Relaxed structures: F-43m TmNiSb(110) on Fd-3m Si(110)

3 cells of TmNiSb(110) on 4 of Si(110), with [1-1-2] along [1-10]; the film is strained by +0.6% and +0.6% in the plane and −0.4% along its normal. The learned potential PET-MAD placed the film on the substrate, for up to three pairs of terminations. DFT then relaxed up to 6 Å on each side of the interface, with the rest of the substrate held and the rest of the film rigid, and the same atoms of each slab alone.

The interface (8 H, 30 Ni, 30 Sb, 96 Si and 30 Tm atoms), relaxed in r2SCAN+rVV10:
194
Lattice="7.6806 0 0 0 10.862 0 0 0 60.48" pbc="T T F"
H 0.008 2.223 7.935
H 3.848 2.223 7.935
H 1.932 4.58 7.935
H 5.772 4.58 7.935
H 0.008 7.654 7.935
H 3.848 7.654 7.935
H 1.932 10.011 7.935
H 5.772 10.011 7.935
Si 1.927 0.02 9.15
Si 5.768 0.02 9.15
Si 0.008 1.355 9.151
Si 3.849 1.355 9.151
Si 1.927 5.451 9.15
Si 5.768 5.451 9.15
Si 0.008 6.786 9.151
Si 3.849 6.786 9.151
Si 1.927 4.077 11.049
Si 5.767 4.077 11.049
Si 1.927 9.508 11.049
Si 5.767 9.508 11.049
Si 0.006 2.723 11.051
Si 3.846 2.723 11.051
Si 0.006 8.154 11.051
Si 3.846 8.154 11.051
Si 1.922 0.004 12.964
Si 5.763 0.004 12.964
Si 0.004 1.359 12.963
Si 3.844 1.359 12.963
Si 1.922 5.435 12.964
Si 5.763 5.435 12.964
Si 0.004 6.79 12.963
Si 3.844 6.79 12.963
Si 0 2.716 14.878
Si 3.84 2.716 14.878
Si 1.92 4.073 14.878
Si 5.76 4.073 14.878
Si 0 8.146 14.878
Si 3.84 8.146 14.878
Si 1.92 9.504 14.878
Si 5.76 9.504 14.878
Si 1.92 0 16.798
Si 5.76 0 16.798
Si 0 1.358 16.798
Si 3.84 1.358 16.798
Si 1.92 5.431 16.798
Si 5.76 5.431 16.798
Si 0 6.789 16.798
Si 3.84 6.789 16.798
Si 0 2.716 18.718
Si 3.84 2.716 18.718
Si 1.92 4.073 18.718
Si 5.76 4.073 18.718
Si 0 8.146 18.718
Si 3.84 8.146 18.718
Si 1.92 9.504 18.718
Si 5.76 9.504 18.718
Si 1.92 0 20.638
Si 5.76 0 20.638
Si 0 1.358 20.638
Si 3.84 1.358 20.638
Si 1.92 5.431 20.638
Si 5.76 5.431 20.638
Si 0 6.789 20.638
Si 3.84 6.789 20.638
Si 0 2.716 22.558
Si 3.84 2.716 22.558
Si 1.92 4.073 22.558
Si 5.76 4.073 22.558
Si 0 8.146 22.558
Si 3.84 8.146 22.558
Si 1.92 9.504 22.558
Si 5.76 9.504 22.558
Si 1.92 0 24.479
Si 5.76 0 24.479
Si 0 1.358 24.479
Si 3.84 1.358 24.479
Si 1.92 5.431 24.479
Si 5.76 5.431 24.479
Si 0 6.789 24.479
Si 3.84 6.789 24.479
Si 1.869 3.941 26.319
Si 3.856 8.23 26.332
Si 5.749 4.032 26.382
Si -0.001 8.229 26.364
Si 1.934 9.582 26.449
Si 7.615 2.617 26.455
Si 3.844 2.658 26.452
Si 5.765 9.589 26.468
Si 1.869 5.44 28.057
Si 3.802 6.71 28.063
Si 5.775 5.469 28.227
Si 7.652 6.842 28.215
Si 1.923 0.108 28.412
Si 3.888 1.434 28.512
Si 7.65 1.376 28.506
Si 5.718 10.751 28.576
Si 3.365 7.733 30.06
Si 1.704 9.358 30.122
Si 6.006 4.234 30.21
Si 1.979 4.555 30.176
Si 3.979 3.02 30.347
Si 7.578 7.855 30.328
Si 0.197 2.798 30.428
Si 5.456 9.182 30.486
Ni 1.725 6.506 31.498
Tm 7.419 10.737 32.275
Sb 7.258 5.247 32.489
Tm 4.791 7.161 32.465
Sb 4.852 1.675 32.609
Ni 7.366 2.506 32.626
Ni 4.896 9.91 32.595
Tm 2.194 3.553 32.658
Sb 2.401 9.088 32.66
Tm 1.03 7.109 34.572
Sb 0.946 1.661 34.726
Ni 6.146 6.26 34.666
Sb 6.142 8.982 34.675
Ni 0.98 9.851 34.669
Ni 3.559 2.598 34.758
Tm 6.104 3.514 34.784
Sb 3.594 5.322 34.764
Tm 3.561 10.814 34.809
Sb 4.838 1.718 36.948
Ni 7.396 2.613 36.932
Tm 2.259 3.525 36.913
Sb 7.411 5.359 36.884
Ni 2.259 6.261 36.894
Tm 4.845 7.16 36.897
Sb 2.254 8.934 36.884
Ni 4.844 9.851 36.928
Tm 7.387 10.755 36.91
Sb 0.994 1.715 39.095
Ni 3.554 2.62 39.096
Tm 6.109 3.529 39.096
Sb 3.554 5.336 39.095
Ni 6.114 6.241 39.096
Tm 0.988 7.149 39.096
Sb 6.115 8.957 39.095
Ni 0.994 9.862 39.096
Tm 3.548 10.77 39.096
Sb 4.834 1.715 41.291
Ni 7.394 2.62 41.292
Tm 2.268 3.529 41.292
Sb 7.395 5.336 41.291
Ni 2.274 6.241 41.292
Tm 4.829 7.149 41.292
Sb 2.274 8.957 41.291
Ni 4.834 9.862 41.292
Tm 7.389 10.77 41.292
Sb 0.994 1.715 43.487
Ni 3.554 2.62 43.488
Tm 6.109 3.529 43.488
Sb 3.554 5.336 43.487
Ni 6.114 6.241 43.488
Tm 0.988 7.149 43.488
Sb 6.115 8.957 43.487
Ni 0.994 9.862 43.488
Tm 3.548 10.77 43.488
Sb 4.834 1.715 45.683
Ni 7.394 2.62 45.684
Tm 2.268 3.529 45.684
Sb 7.395 5.336 45.683
Ni 2.274 6.241 45.684
Tm 4.829 7.149 45.684
Sb 2.274 8.957 45.683
Ni 4.834 9.862 45.684
Tm 7.389 10.77 45.684
Sb 0.994 1.715 47.879
Ni 3.554 2.62 47.88
Tm 6.109 3.529 47.88
Sb 3.554 5.336 47.879
Ni 6.114 6.241 47.88
Tm 0.988 7.149 47.88
Sb 6.115 8.957 47.879
Ni 0.994 9.862 47.88
Tm 3.548 10.77 47.88
Sb 4.842 1.708 50.137
Ni 7.372 2.635 50.12
Tm 2.269 3.527 50.116
Sb 7.402 5.329 50.137
Ni 2.251 6.255 50.12
Tm 4.829 7.148 50.116
Sb 2.282 8.95 50.137
Ni 4.811 9.876 50.12
Tm 7.389 10.769 50.116
Ni 3.499 2.654 52.184
Ni 6.059 6.275 52.184
Ni 0.939 9.896 52.184
Sb 1.037 1.68 52.432
Tm 6.151 3.498 52.382
Sb 3.597 5.301 52.432
Tm 1.03 7.118 52.382
Sb 6.158 8.921 52.432
Tm 3.59 10.739 52.382

The strained slab of F-43m TmNiSb(110) alone (30 Ni, 30 Sb and 30 Tm atoms), relaxed in r2SCAN+rVV10:
90
Lattice="7.6806 0 0 0 10.862 0 0 0 33.6" pbc="T T F"
Sb 4.81 1.717 6.862
Sb 7.371 5.338 6.862
Sb 2.25 8.959 6.862
Tm 2.233 3.539 6.984
Tm 4.793 7.16 6.984
Tm 7.353 10.781 6.984
Ni 7.333 2.648 7.144
Ni 2.213 6.269 7.144
Ni 4.773 9.889 7.145
Sb 0.971 1.717 9.133
Ni 3.47 2.67 9.146
Tm 6.071 3.543 9.125
Sb 3.531 5.338 9.133
Ni 6.031 6.29 9.146
Tm 0.951 7.164 9.125
Sb 6.091 8.959 9.133
Ni 0.91 9.911 9.146
Tm 3.511 10.784 9.125
Sb 4.791 1.732 11.331
Ni 7.365 2.631 11.338
Tm 2.226 3.548 11.331
Sb 7.352 5.353 11.331
Ni 2.245 6.252 11.338
Tm 4.787 7.169 11.331
Sb 2.231 8.974 11.331
Ni 4.805 9.873 11.338
Tm 7.347 10.79 11.331
Sb 0.959 1.73 13.521
Ni 3.518 2.635 13.523
Tm 6.073 3.543 13.523
Sb 3.519 5.35 13.521
Ni 6.079 6.255 13.523
Tm 0.953 7.163 13.523
Sb 6.079 8.971 13.521
Ni 0.958 9.876 13.523
Tm 3.513 10.784 13.523
Sb 4.799 1.73 15.718
Ni 7.359 2.635 15.719
Tm 2.233 3.543 15.719
Sb 7.359 5.35 15.718
Ni 2.238 6.255 15.719
Tm 4.793 7.163 15.719
Sb 2.239 8.971 15.718
Ni 4.798 9.876 15.719
Tm 7.353 10.784 15.719
Sb 0.959 1.73 17.914
Ni 3.518 2.635 17.915
Tm 6.073 3.543 17.915
Sb 3.519 5.35 17.914
Ni 6.079 6.255 17.915
Tm 0.953 7.163 17.915
Sb 6.079 8.971 17.914
Ni 0.958 9.876 17.915
Tm 3.513 10.784 17.915
Sb 4.799 1.73 20.11
Ni 7.359 2.635 20.111
Tm 2.233 3.543 20.111
Sb 7.359 5.35 20.11
Ni 2.238 6.255 20.111
Tm 4.793 7.163 20.111
Sb 2.239 8.971 20.11
Ni 4.798 9.876 20.111
Tm 7.353 10.784 20.111
Sb 0.959 1.73 22.306
Ni 3.518 2.635 22.307
Tm 6.073 3.543 22.307
Sb 3.519 5.35 22.306
Ni 6.079 6.255 22.307
Tm 0.953 7.163 22.307
Sb 6.079 8.971 22.306
Ni 0.958 9.876 22.307
Tm 3.513 10.784 22.307
Ni 7.336 2.649 24.547
Tm 2.234 3.542 24.543
Ni 2.216 6.27 24.547
Tm 4.794 7.162 24.543
Ni 4.776 9.89 24.547
Tm 7.354 10.783 24.543
Sb 4.807 1.723 24.564
Sb 7.367 5.343 24.564
Sb 2.246 8.964 24.564
Ni 3.463 2.669 26.61
Ni 6.024 6.289 26.61
Ni 0.903 9.91 26.61
Tm 6.115 3.512 26.808
Tm 0.995 7.133 26.808
Tm 3.555 10.753 26.808
Sb 1.002 1.694 26.858
Sb 3.562 5.315 26.858
Sb 6.122 8.936 26.858
